Relaxed point defects in Bi2Se3 (R-3m)

Each is one defect in a periodic cell, named by the atoms that it adds and removes. Nearby atoms may have rearranged, and its site needn't be the most stable one. Unless it was free, the lattice is the bulk crystal's, which may come from another functional.

One Se vacancy (Bi20Se29, charge +2), relaxed in r2SCAN+rVV10:
49
Lattice="-10.3594 3.5886 0 -4.1437 -4.7848 -9.7816 -6.2156 -5.981 9.7816" pbc="T T T"
Bi -12.423 -2.385 -7.883
Bi -8.288 -2.354 -7.811
Se -14.489 -3.552 -6.271
Se -10.338 -3.566 -6.311
Se -6.17 -3.577 -6.254
Se -12.46 -0.01 -6.287
Se -16.611 -4.799 -3.481
Se -12.426 -4.777 -3.498
Se -8.292 -4.828 -3.484
Se -10.347 -1.233 -3.46
Se -6.18 -1.167 -3.495
Bi -18.681 -6.041 -1.983
Bi -10.405 -6.031 -2.018
Bi -8.218 -2.377 -1.96
Bi -6.358 -6.072 -1.851
Bi -14.515 -5.976 -1.934
Bi -10.369 1.188 -1.915
Bi -12.295 -2.463 -1.848
Bi -4.137 -2.228 -1.838
Se -8.195 -7.118 -0.105
Se -10.464 -3.538 -0.111
Se -4.146 -0.097 -0.108
Se -16.554 -7.179 0.003
Se -12.425 -7.185 -0.03
Se -14.518 -3.612 0.024
Se -6.238 -3.591 0.015
Se -12.423 0.005 0.028
Se -8.287 -0.01 -0.018
Bi -16.571 -4.805 1.933
Bi -12.435 -4.787 1.944
Bi -14.484 -1.191 1.92
Bi -6.23 -1.213 1.946
Bi -2.041 -1.225 1.948
Bi -10.398 -8.406 1.973
Bi -8.235 -4.775 2.015
Bi -10.357 -1.152 1.959
Se -14.512 -5.995 3.507
Se -10.355 -5.973 3.481
Se -6.226 -5.976 3.499
Se -12.43 -2.389 3.481
Se -8.277 -2.375 3.512
Se -4.126 -2.385 3.475
Se -14.546 -3.615 6.242
Se -6.208 -3.621 6.22
Se -8.314 -7.182 6.31
Se -10.374 -3.577 6.265
Bi -12.467 -4.729 7.796
Bi -8.274 -4.737 7.79
Se -6.216 -5.97 9.765

One Se vacancy (Bi20Se29, charge -2), relaxed in r2SCAN+rVV10:
49
Lattice="-10.3594 3.5886 0 -4.1437 -4.7848 -9.7816 -6.2156 -5.981 9.7816" pbc="T T T"
Se -14.464 -1.264 -9.704
Bi -8.258 -2.458 -7.847
Bi -12.729 -2.51 -7.212
Se -6.188 -3.648 -6.367
Se -12.296 0.16 -6.345
Se -10.349 -3.666 -6.218
Se -14.179 -2.307 -4.844
Se -10.316 -1.154 -3.574
Se -12.342 -4.977 -3.478
Se -8.254 -4.749 -3.467
Se -16.578 -4.77 -3.447
Se -6.241 -1.22 -3.441
Bi -12.666 -2.379 -2.563
Bi -6.05 -5.761 -2.014
Bi -4.271 -2.591 -1.978
Bi -18.616 -5.963 -1.915
Bi -14.572 -6.016 -1.859
Bi -10.286 -5.956 -1.866
Bi -8.365 -2.348 -1.88
Bi -10.379 1.22 -1.948
Se -14.413 -3.528 -0.122
Se -12.459 -0.019 -0.054
Se -16.574 -7.183 0.001
Se -12.439 -7.208 0.018
Se -8.24 -7.176 0.019
Se -10.396 -3.57 -0.048
Se -6.256 -3.577 -0.019
Se -8.307 0.041 0.025
Se -4.133 -0.034 0.031
Bi -16.49 -4.744 1.82
Bi -10.311 -8.384 1.881
Bi -12.445 -4.752 1.878
Bi -8.389 -4.723 1.88
Bi -1.942 -1.42 1.895
Bi -14.528 -1.213 1.938
Bi -6.248 -1.186 1.935
Bi -10.462 -0.947 1.894
Se -10.389 -5.964 3.442
Se -6.242 -5.961 3.438
Se -14.459 -5.943 3.45
Se -8.38 -2.312 3.425
Se -4.156 -2.421 3.455
Se -12.429 -2.341 3.45
Se -8.353 -7.227 6.329
Se -14.484 -3.598 6.326
Se -6.225 -3.631 6.337
Se -10.347 -3.646 6.363
Bi -12.408 -4.806 7.941
Bi -8.265 -4.836 7.925

One Bi vacancy (Bi19Se30, charge -3), relaxed in r2SCAN+rVV10:
49
Lattice="-10.3594 3.5886 0 -4.1437 -4.7848 -9.7816 -6.2156 -5.981 9.7816" pbc="T T T"
Bi -12.457 -2.41 -7.898
Bi -8.292 -2.35 -7.873
Se -14.513 -3.601 -6.306
Se -10.357 -3.554 -6.338
Se -6.228 -3.557 -6.338
Se -12.46 -0.014 -6.347
Se -16.576 -4.771 -3.487
Se -12.431 -4.777 -3.481
Se -8.293 -4.781 -3.462
Se -14.522 -1.193 -3.472
Se -10.398 -1.207 -3.466
Se -6.213 -1.229 -3.466
Bi -18.665 -6.011 -1.948
Bi -10.362 -5.97 -1.938
Bi -6.197 -5.971 -1.891
Bi -14.519 -5.915 -1.89
Bi -12.421 -2.374 -1.885
Bi -4.14 -2.406 -1.883
Bi -10.416 1.136 -1.871
Bi -8.228 -2.415 -1.847
Se -14.526 -3.614 -0.054
Se -8.274 0.017 -0.051
Se -16.585 -7.193 -0.035
Se -12.441 -7.186 -0.036
Se -8.293 -7.173 -0.015
Se -10.38 -3.589 -0.026
Se -6.237 -3.588 -0.025
Se -12.414 -0.006 -0.026
Se -4.135 0.021 -0.006
Bi -10.376 -8.372 1.896
Bi -8.166 -4.838 1.995
Bi -16.556 -4.662 1.975
Bi -12.425 -4.654 1.979
Bi -10.419 -1.266 1.976
Bi -6.129 -1.271 1.97
Bi -2.169 -1.276 1.965
Se -10.372 -5.993 3.447
Se -4.137 -2.379 3.45
Se -6.206 -5.983 3.47
Se -14.5 -5.93 3.495
Se -12.383 -2.379 3.464
Se -8.231 -2.402 3.494
Se -8.327 -7.214 6.31
Se -14.497 -3.58 6.268
Se -10.34 -3.625 6.288
Se -6.215 -3.594 6.278
Bi -12.458 -4.765 7.826
Bi -8.316 -4.78 7.83
Se -16.551 -2.389 9.746

One interstitial Se atom (Bi20Se31, charge -2), relaxed in r2SCAN+rVV10:
51
Lattice="-10.3594 3.5886 0 -4.1437 -4.7848 -9.7816 -6.2156 -5.981 9.7816" pbc="T T T"
Bi -12.389 -2.639 -7.992
Bi -8.296 -2.348 -7.82
Se -14.472 -3.684 -6.362
Se -12.441 -0.565 -6.382
Se -10.351 -3.683 -6.323
Se -6.208 -3.561 -6.243
Se -8.428 -4.856 -3.592
Se -16.556 -4.82 -3.528
Se -12.476 -4.753 -3.505
Se -6.138 -1.23 -3.463
Se -14.509 -1.126 -3.468
Se -10.378 -1.144 -3.492
Bi -10.373 -5.991 -1.962
Bi -6.272 -5.979 -2.007
Bi -8.32 -2.445 -2.011
Bi -18.614 -5.971 -1.949
Bi -14.499 -5.948 -1.911
Bi -12.434 -2.377 -1.945
Bi -4.23 -2.435 -1.768
Bi -10.244 1.206 -1.825
Se -14.704 -3.482 -0.156
Se -8.336 -7.162 -0.11
Se -10.385 -3.644 -0.052
Se -8.188 -0.25 -0.112
Se -12.193 0.057 -0.063
Se -16.552 -7.168 -0.005
Se -20.616 -7.116 0.029
Se -6.348 -3.668 -0.022
Se -12.461 -7.114 0.08
Se -4.149 0.013 0.106
Bi -14.353 -1.026 1.742
Bi -12.694 -4.638 1.811
Bi -10.279 -1.3 1.888
Bi -1.968 -1.123 1.927
Bi -6.186 -1.292 1.968
Bi -10.28 -8.271 2.137
Bi -8.316 -4.926 2.123
Bi -16.766 -4.729 2.095
Se -10.9 -5.666 3.43
Se -5.74 -5.695 3.374
Se -4.018 -2.358 3.449
Se -12.43 -2.274 3.381
Se -14.614 -5.907 3.506
Se -8.257 -2.435 3.565
Se -8.318 -7.163 3.733
Se -6.262 -3.675 6.327
Se -14.392 -3.597 6.264
Se -10.287 -3.607 6.355
Se -8.289 -7.177 6.688
Bi -12.393 -4.765 7.843
Bi -8.263 -4.726 8.047

One interstitial Bi atom (Bi21Se30, charge +5), loosely relaxed in r2SCAN+rVV10:
51
Lattice="-10.3594 3.5886 0 -4.1437 -4.7848 -9.7816 -6.2156 -5.981 9.7816" pbc="T T T"
Bi -12.343 -2.616 -7.993
Bi -8.271 -2.406 -7.895
Se -12.388 -0.239 -6.472
Se -6.174 -3.589 -6.362
Se -14.439 -3.575 -6.326
Se -10.333 -3.607 -6.32
Se -8.281 -4.868 -3.625
Se -16.55 -4.794 -3.581
Se -12.444 -4.743 -3.561
Se -6.209 -1.298 -3.559
Se -10.305 -1.233 -3.595
Se -14.534 -1.178 -3.537
Se -2.048 -1.263 -2.981
Bi -12.436 -2.344 -2.07
Bi -18.613 -5.971 -2.002
Bi -10.348 -5.976 -1.998
Bi -6.288 -6.006 -2.043
Bi -14.505 -5.821 -2.017
Bi -8.319 -2.527 -2.04
Bi -10.063 0.975 -1.926
Bi -4.355 -2.49 -1.833
Se -16.536 -7.223 -0.106
Se -8.299 -7.193 -0.091
Se -10.375 -3.56 -0.051
Se -8.181 -0.146 -0.082
Se -10.388 -10.712 -0.028
Se -12.388 -7.131 0.011
Se -14.424 -3.679 -0.041
Se -6.317 -3.693 0.022
Se -4.115 -0.005 -0.036
Se -12.51 -0.04 0.058
Bi -10.42 -8.576 1.67
Bi -16.569 -4.927 1.707
Bi -8.358 -4.522 1.793
Bi -14.396 -1.088 1.839
Bi -12.546 -4.676 1.955
Bi -10.348 -1.175 1.958
Bi -6.064 -1.186 1.959
Bi -2.044 -1.223 1.962
Se -6.326 -6.064 3.439
Se -14.541 -5.951 3.411
Se -8.192 -2.289 3.446
Se -4.083 -2.434 3.519
Se -12.486 -2.289 3.471
Se -10.427 -4.963 4.12
Bi -8.684 -7.135 4.222
Se -10.371 -3.59 6.164
Se -14.488 -3.694 6.261
Se -6.227 -3.613 6.267
Bi -12.401 -4.916 7.797
Bi -8.242 -4.578 7.976

One interstitial Bi atom (Bi21Se30, charge +3), relaxed in r2SCAN+rVV10:
51
Lattice="-10.3594 3.5886 0 -4.1437 -4.7848 -9.7816 -6.2156 -5.981 9.7816" pbc="T T T"
Bi -12.465 -2.528 -7.938
Bi -8.414 -2.262 -7.861
Se -6.196 -3.549 -6.516
Se -12.507 -0.018 -6.546
Se -14.475 -3.629 -6.279
Se -10.38 -3.541 -6.28
Bi -4.138 -2.393 -4.895
Se -16.625 -4.761 -3.565
Se -12.456 -4.761 -3.542
Se -8.276 -4.814 -3.55
Se -10.327 -1.28 -3.519
Se -14.483 -1.177 -3.317
Se -6.134 -1.179 -3.245
Bi -18.694 -5.989 -2.039
Bi -10.388 -5.983 -2.031
Bi -14.564 -5.909 -2.025
Bi -6.289 -6.009 -1.95
Bi -8.316 -2.517 -1.894
Bi -12.321 -2.449 -1.922
Bi -10.229 1.064 -1.927
Bi -4.1 -2.373 -1.442
Se -12.513 -7.116 -0.09
Se -8.263 -7.134 -0.09
Se -10.378 3.528 -0.096
Se -16.613 -7.143 0.012
Se -14.545 -3.56 0.037
Se -10.313 -3.616 -0.045
Se -8.246 -0.036 -0.019
Se -6.235 -3.631 0.084
Se -12.345 -0.06 0.086
Se -4.121 0.062 0.09
Bi -10.401 -8.393 1.436
Bi -8.212 -4.757 1.944
Bi -16.54 -4.661 1.885
Bi -12.537 -4.727 1.917
Bi -2.016 -1.298 1.92
Bi -10.295 -1.268 2.019
Bi -14.47 -1.194 2.024
Bi -6.165 -1.188 2.034
Se -10.376 -5.997 3.312
Se -6.223 -5.952 3.542
Se -14.53 -5.896 3.512
Se -12.403 -2.415 3.536
Se -4.095 -2.362 3.54
Se -8.233 -2.416 3.559
Se -6.26 -3.619 6.236
Se -14.478 -3.636 6.275
Se -10.385 -3.546 6.273
Se -8.302 -7.215 6.511
Bi -12.393 -4.652 7.931
Bi -8.342 -4.68 7.856

Se in place of one Bi atom (Bi19Se31, charge +1), loosely relaxed in r2SCAN+rVV10:
50
Lattice="-10.3594 3.5886 0 -4.1437 -4.7848 -9.7816 -6.2156 -5.981 9.7816" pbc="T T T"
Se -4.177 -4.785 -9.752
Bi -12.402 -2.378 -7.794
Bi -8.278 -2.434 -7.819
Se -14.502 -3.571 -6.294
Se -10.345 -3.614 -6.274
Se -6.215 -3.617 -6.277
Se -12.39 0.043 -6.27
Se -16.59 -4.801 -3.47
Se -12.447 -4.799 -3.474
Se -8.288 -4.826 -3.497
Se -14.499 -1.214 -3.486
Se -10.335 -1.218 -3.468
Se -6.216 -1.19 -3.487
Bi -18.656 -5.968 -1.914
Bi -14.511 -5.966 -1.906
Bi -10.366 -5.987 -1.919
Bi -6.225 -5.991 -1.924
Bi -12.442 -2.393 -1.937
Bi -8.283 -2.408 -1.939
Bi -4.144 -2.388 -1.945
Bi -10.377 1.198 -1.907
Se -16.58 -7.159 0.031
Se -12.431 -7.16 0.032
Se -8.293 -7.187 0.012
Se -10.329 -3.591 0.021
Se -6.132 -3.619 0.043
Se -12.502 -0.033 0.047
Se -8.295 -0.024 0.047
Se -4.157 -0.01 0.003
Se -14.489 -3.518 0.054
Bi -16.529 -4.793 1.894
Bi -12.462 -4.802 1.901
Bi -8.29 -4.745 1.892
Se -14.511 -1.194 1.896
Bi -10.39 -1.153 1.9
Bi -6.245 -1.238 1.902
Bi -2.045 -1.227 1.888
Bi -10.349 -8.364 1.985
Se -5.928 -5.817 3.342
Se -12.718 -2.23 3.349
Se -4.146 -2.697 3.35
Se -14.49 -5.987 3.479
Se -10.339 -5.936 3.493
Se -8.326 -2.38 3.471
Se -8.253 -7.16 6.286
Se -14.542 -3.617 6.332
Se -10.411 -3.555 6.295
Se -6.236 -3.599 6.313
Bi -12.436 -4.785 7.86
Bi -8.303 -4.778 7.86

Bi in place of one Se atom (Bi21Se29, charge -1), relaxed in r2SCAN+rVV10:
50
Lattice="-10.3594 3.5886 0 -4.1437 -4.7848 -9.7816 -6.2156 -5.981 9.7816" pbc="T T T"
Bi -8.31 -2.403 -7.852
Bi -12.42 -2.396 -7.847
Se -14.512 -3.596 -6.31
Se -10.388 -3.584 -6.286
Se -6.281 -3.591 -6.303
Se -12.377 0.021 -6.297
Bi -14.508 -1.209 -3.954
Se -16.599 -4.825 -3.471
Se -12.426 -4.838 -3.475
Se -8.33 -4.791 -3.481
Se -10.32 -1.207 -3.489
Se -6.243 -1.186 -3.48
Bi -6.189 -5.959 -2.02
Bi -12.457 -2.373 -2.03
Bi -4.151 -2.418 -2.017
Bi -18.662 -5.974 -1.89
Bi -14.509 -5.968 -1.91
Bi -10.351 -5.971 -1.886
Bi -8.286 -2.404 -1.899
Bi -10.379 1.192 -1.918
Se -16.597 -7.165 0.01
Se -12.443 -7.172 0.043
Se -14.479 -3.576 0.009
Se -6.197 -3.588 0.02
Se -12.42 -0.002 0
Se -8.286 0.007 0.006
Se -0.025 -0.009 0.022
Se -8.355 -7.229 0.077
Se -10.276 -3.623 0.065
Se -4.151 0.074 0.054
Bi -10.333 -8.344 1.938
Bi -12.426 -4.778 1.938
Bi -8.288 -4.783 1.923
Bi -16.526 -4.74 1.92
Bi -14.498 -1.201 1.925
Bi -10.364 -1.234 1.905
Bi -6.211 -1.212 1.927
Bi -2.104 -1.201 1.908
Se -10.351 -5.969 3.513
Se -6.159 -5.97 3.502
Se -14.481 -5.929 3.491
Se -12.411 -2.372 3.49
Se -8.28 -2.388 3.487
Se -4.154 -2.39 3.495
Se -8.278 -7.147 6.302
Se -14.506 -3.586 6.329
Se -10.364 -3.582 6.32
Se -6.232 -3.586 6.334
Bi -12.437 -4.782 7.873
Bi -8.3 -4.772 7.891
